Relaxed structures: Pmc21 AlInN2(100) [wurtzite (11-20)] on I41/a BaWO4(001)

1 cell of AlInN2(100) on 1 of BaWO4(001), with [001] along [100]; the film is strained by +4.5% and −2.7% in the plane and −0.1% along its normal. The learned potential PET-MAD placed the film on the substrate, for up to three pairs of terminations. DFT then relaxed up to 6 Å on each side of the interface, with the rest of the substrate held and the rest of the film rigid, and the same atoms of each slab alone.

The strained slab of Pmc21 AlInN2(100) [wurtzite (11-20)] alone (12 Al, 12 In and 24 N atoms), relaxed in r2SCAN+rVV10:
48
Lattice="5.609 0 0 0 5.609 0 0 0 32" pbc="T T F"
N 2.917 3.736 6.993
N 0.111 5.227 6.993
Al 4.688 3.783 7.28
Al 1.883 5.179 7.279
In 4.769 0.709 8.569
In 1.966 2.644 8.569
N 2.554 0.609 8.686
N 5.361 2.744 8.686
Al 4.767 3.588 10.319
N 2.838 3.698 10.277
N 0.026 5.267 10.279
Al 1.953 5.373 10.317
N 2.507 0.603 11.934
In 4.731 0.685 11.934
In 1.952 2.67 11.934
N 5.346 2.748 11.933
Al 4.773 3.572 13.577
N 2.849 3.708 13.577
N 0.018 5.249 13.576
Al 1.946 5.381 13.577
N 2.507 0.603 15.22
In 4.731 0.685 15.22
In 1.952 2.67 15.22
N 5.346 2.748 15.219
Al 4.773 3.572 16.863
N 2.849 3.708 16.863
N 0.018 5.249 16.862
Al 1.946 5.381 16.863
N 2.507 0.603 18.506
In 4.731 0.685 18.505
In 1.952 2.67 18.506
N 5.346 2.748 18.505
Al 4.773 3.572 20.148
N 2.849 3.708 20.149
N 0.018 5.249 20.148
Al 1.946 5.381 20.148
N 2.521 0.592 21.779
In 4.743 0.681 21.784
In 1.947 2.663 21.78
N 5.334 2.751 21.782
Al 4.781 3.574 23.447
Al 1.974 5.38 23.445
N 2.853 3.707 23.465
N 0.047 5.245 23.465
In 1.834 2.552 24.949
N 2.585 0.619 24.994
In 4.638 0.786 24.95
N 5.391 2.72 24.996

The interface (12 Al, 6 Ba, 12 In, 24 N, 24 O and 6 W atoms), relaxed in r2SCAN+rVV10:
84
Lattice="5.609 0 0 0 5.609 0 0 0 50.4" pbc="T T F"
O 4.385 2.014 6.593
O 1.208 3.602 6.593
Ba 2.805 5.607 7.513
W 5.605 2.802 7.598
O 0.81 1.493 8.533
O 4.795 4.106 8.544
O 3.533 1.507 9.669
O 2.076 4.098 9.668
Ba 0.001 0 10.655
W 2.805 2.803 10.657
O 1.509 2.088 11.655
O 4.1 3.521 11.655
O 4.1 0.717 12.795
O 1.509 4.892 12.795
W 2.804 0 13.795
Ba 0 2.804 13.795
O 2.088 1.295 14.795
O 3.521 4.314 14.795
O 4.892 1.295 15.935
O 0.717 4.314 15.935
W 0 0 16.935
Ba 2.804 2.804 16.935
O 1.295 0.717 17.935
O 4.314 4.892 17.935
O 4.314 2.088 19.075
O 1.295 3.521 19.075
Ba 2.8 0.011 20.12
W 5.598 2.829 20.067
O 4.955 4.195 21.02
O 0.751 1.569 21.066
O 3.575 1.698 22.084
O 2.168 3.986 22.784
Ba 0.011 0.095 23.139
W 3.039 2.627 23.536
O 4.754 3.021 24.019
O 2.19 1.125 24.202
N 2.38 3.418 25.647
In 0.228 3.51 25.81
In 2.998 5.46 25.779
N 5.122 5.508 25.833
N 2.027 0.936 27.342
N 4.84 2.444 27.345
Al 2.925 2.6 27.323
Al 0.102 0.768 27.368
N 2.36 3.435 28.978
In 0.138 3.509 28.997
In 2.942 5.514 29.003
N 5.154 5.575 29.032
Al 0.102 0.806 30.641
N 2.026 0.942 30.642
N 4.856 2.483 30.641
Al 2.929 2.615 30.641
N 2.367 3.446 32.284
In 0.143 3.528 32.284
In 2.922 5.513 32.285
N 5.138 5.591 32.283
Al 0.102 0.806 33.927
N 2.026 0.942 33.928
N 4.856 2.483 33.927
Al 2.929 2.615 33.927
N 2.367 3.446 35.57
In 0.143 3.528 35.57
In 2.922 5.513 35.571
N 5.138 5.591 35.569
Al 0.102 0.806 37.213
N 2.026 0.942 37.214
N 4.856 2.483 37.213
Al 2.929 2.615 37.213
N 2.367 3.446 38.856
In 0.143 3.528 38.856
In 2.922 5.513 38.857
N 5.138 5.591 38.855
Al 0.108 0.822 40.465
N 2.039 0.929 40.511
N 4.852 2.502 40.508
Al 2.922 2.608 40.469
N 2.316 3.455 42.1
N 5.118 5.581 42.099
In 0.097 3.553 42.221
In 2.901 5.484 42.22
Al 0.179 1.017 43.493
Al 2.984 2.411 43.495
N 1.949 0.972 43.784
N 4.754 2.456 43.786

The strained slab of Pmc21 AlInN2(100) [wurtzite (11-20)] alone (12 Al, 12 In and 24 N atoms), relaxed in r2SCAN+rVV10:
48
Lattice="5.609 0 0 0 5.609 0 0 0 32" pbc="T T F"
N 2.274 3.48 7.007
In 0.212 3.619 7.029
In 3.017 5.421 7.032
N 5.079 5.56 7.005
N 1.998 0.952 8.531
N 4.804 2.479 8.53
Al 0.073 0.806 8.554
Al 2.88 2.624 8.554
N 2.337 3.442 10.229
In 0.118 3.522 10.204
In 2.914 5.518 10.209
N 5.133 5.596 10.227
Al 0.086 0.81 11.853
N 2.01 0.946 11.853
N 4.841 2.487 11.852
Al 2.913 2.619 11.853
In 0.128 3.533 13.496
N 2.352 3.45 13.496
In 2.907 5.517 13.496
N 5.122 5.595 13.495
Al 0.086 0.81 15.139
N 2.01 0.946 15.139
N 4.841 2.487 15.138
Al 2.913 2.619 15.139
In 0.128 3.533 16.782
N 2.352 3.45 16.782
In 2.907 5.517 16.782
N 5.122 5.595 16.781
Al 0.086 0.81 18.425
N 2.01 0.946 18.425
N 4.841 2.487 18.424
Al 2.913 2.619 18.425
In 0.128 3.533 20.067
N 2.352 3.45 20.068
In 2.907 5.517 20.068
N 5.122 5.595 20.067
Al 0.093 0.826 21.677
N 2.024 0.933 21.723
N 4.836 2.506 21.72
Al 2.907 2.612 21.68
N 2.3 3.459 23.312
N 5.103 5.585 23.311
In 0.081 3.557 23.433
In 2.886 5.488 23.431
Al 0.164 1.021 24.705
Al 2.969 2.415 24.707
N 1.934 0.976 24.996
N 4.739 2.46 24.998
